Relaxed surfaces of PmCu (Cmcm)

Miller indices refer to the conventional cell with roughly a = 3.7 Å, b = 11.3 Å, c = 4.3 Å. A slab's termination, or an adsorbate's site, needn't be the most stable one. Unless it was free, the lattice is the bulk crystal's, which may come from another functional.

A (010) slab (6 Cu and 6 Pm atoms), relaxed in r2SCAN:
12
Lattice="3.9 0 0 0 4.5407 0 0 0 28.7701" pbc="T T F"
Pm 0 1.135 7.795
Cu 1.95 3.406 8.518
Cu 1.95 1.135 9.856
Pm 0 3.406 10.65
Pm 1.95 1.135 12.933
Cu 0 3.406 13.709
Cu 0 1.135 15.061
Pm 1.95 3.406 15.837
Pm 0 1.135 18.12
Cu 1.95 3.406 18.914
Cu 1.95 1.135 20.252
Pm 0 3.406 20.976

A (150) slab (14 Cu and 14 Pm atoms), relaxed in r2SCAN:
28
Lattice="4.5407 0 0 0 11.0416 0 0 0 27.656" pbc="T T F"
Pm 3.406 6.068 8.132
Cu 1.135 7.978 8.086
Pm 1.135 10.734 8.589
Cu 3.406 8.846 8.905
Cu 1.135 4.771 9.565
Pm 3.406 2.642 9.746
Pm 1.135 7.465 10.747
Cu 3.406 5.343 10.862
Cu 1.135 1.301 11.199
Pm 3.406 10.361 11.481
Pm 1.135 4.018 12.353
Cu 3.406 2.039 12.534
Cu 1.135 8.965 13.33
Pm 3.406 6.881 13.604
Pm 1.135 0.717 14.052
Cu 3.406 9.674 14.326
Cu 1.135 5.559 15.122
Pm 3.406 3.58 15.303
Pm 1.135 8.278 16.175
Cu 3.406 6.297 16.457
Cu 1.135 2.255 16.794
Pm 3.406 0.133 16.909
Pm 1.135 4.956 17.91
Cu 3.406 2.827 18.091
Cu 1.135 9.794 18.751
Pm 3.406 7.905 19.067
Pm 1.135 1.53 19.524
Cu 3.406 10.661 19.57
